Relaxed structures from a DFT study of these cases:
- Co on Ta's site in Ta (P42/mnm)
- interstitial Co in Ta (P42/mnm)
- dissolved Co in Ta (P42/mnm)
- Co migration by the interstitial mechanism in Ta (P42/mnm)

They can include metastable forms and reference structures, such as a clean host or a free molecule. Learned potentials proposed many of the starting structures, and made any amorphous part.

The perfect supercell (Ta120), relaxed in r2SCAN:
120
Lattice="10.2094 10.2094 0 -10.2094 10.2094 0 0 10.2094 10.6076" pbc="T T T"
Ta -0.689 2.661 -0.001
Ta 4.029 4.032 0.001
Ta 1.307 4.75 0.001
Ta -1.313 5.456 0.001
Ta -4.036 6.174 0.001
Ta 6.173 6.174 0.001
Ta 0.682 7.545 -0.001
Ta -4.754 8.898 0.001
Ta 5.455 8.898 0.001
Ta -7.549 9.52 0
Ta 2.661 9.52 0
Ta -0.003 10.208 -0.001
Ta 10.206 10.208 -0.001
Ta -2.667 10.896 0
Ta 7.542 10.896 -0.001
Ta -5.462 11.518 0.001
Ta 4.748 11.517 0.001
Ta -0.689 12.871 -0.001
Ta 4.029 14.241 0.001
Ta 1.307 14.959 0.001
Ta -1.313 15.665 0.001
Ta 0.682 17.754 -0.001
Ta 3.251 6.95 1.322
Ta -1.854 8.361 1.331
Ta -8.362 12.055 1.331
Ta 1.847 12.055 1.331
Ta -3.257 13.466 1.321
Ta 6.952 13.466 1.321
Ta 3.251 17.159 1.322
Ta -1.854 18.57 1.331
Ta -0.357 3.793 2.651
Ta -2.444 5.791 2.653
Ta 0.35 6.413 2.651
Ta -4.423 7.766 2.653
Ta 1.069 9.137 2.651
Ta -6.418 9.855 2.652
Ta 3.791 9.855 2.652
Ta -3.798 10.56 2.652
Ta 6.412 10.56 2.651
Ta -1.075 11.279 2.651
Ta -5.793 12.65 2.653
Ta 4.416 12.65 2.653
Ta -0.357 14.003 2.651
Ta -7.772 14.624 2.653
Ta 2.438 14.624 2.653
Ta -5.108 15.312 2.653
Ta 5.102 15.312 2.653
Ta -2.444 16 2.653
Ta 0.35 16.622 2.651
Ta -4.423 17.975 2.653
Ta 1.069 19.346 2.651
Ta -1.075 21.488 2.651
Ta -1.854 8.361 3.973
Ta 1.847 12.055 3.973
Ta -3.258 13.465 3.983
Ta 6.952 13.465 3.983
Ta -6.959 17.16 3.983
Ta 3.251 17.159 3.983
Ta -1.854 18.57 3.973
Ta 1.847 22.264 3.973
Ta 0.682 7.545 5.303
Ta 2.66 9.519 5.304
Ta -0.003 10.208 5.303
Ta -2.667 10.896 5.303
Ta -5.462 11.517 5.305
Ta 4.747 11.517 5.305
Ta -0.689 12.871 5.303
Ta -6.18 14.241 5.305
Ta 4.029 14.241 5.305
Ta -8.903 14.959 5.305
Ta 1.307 14.959 5.305
Ta -1.314 15.665 5.305
Ta 8.896 15.665 5.305
Ta -4.036 16.383 5.305
Ta 6.173 16.383 5.305
Ta 0.682 17.754 5.303
Ta -4.755 19.107 5.305
Ta 5.455 19.107 5.305
Ta 2.66 19.729 5.303
Ta -0.004 20.417 5.303
Ta -2.667 21.105 5.303
Ta -0.689 23.079 5.303
Ta -1.854 8.361 6.635
Ta 1.847 12.055 6.634
Ta -3.258 13.465 6.625
Ta 6.952 13.465 6.625
Ta -6.959 17.159 6.625
Ta 3.251 17.159 6.626
Ta -1.854 18.57 6.635
Ta 1.847 22.264 6.634
Ta 1.069 9.136 7.955
Ta -1.075 11.279 7.955
Ta 4.416 12.65 7.957
Ta -0.357 14.003 7.955
Ta 2.437 14.624 7.957
Ta -5.108 15.312 7.957
Ta 5.101 15.312 7.957
Ta -2.444 16.001 7.957
Ta 7.765 16.001 7.957
Ta 0.35 16.622 7.955
Ta -4.423 17.975 7.957
Ta 5.787 17.975 7.957
Ta 1.069 19.346 7.955
Ta -6.418 20.064 7.955
Ta 3.791 20.064 7.955
Ta -3.798 20.77 7.955
Ta 6.412 20.77 7.955
Ta -1.076 21.488 7.955
Ta 4.416 22.859 7.956
Ta -0.357 24.212 7.955
Ta 2.438 24.834 7.957
Ta 0.35 26.831 7.955
Ta 1.847 12.055 9.277
Ta -3.258 13.466 9.287
Ta -6.958 17.159 9.287
Ta 3.251 17.16 9.287
Ta -1.854 18.57 9.277
Ta 8.356 18.571 9.277
Ta 1.847 22.264 9.277
Ta -3.257 23.675 9.287
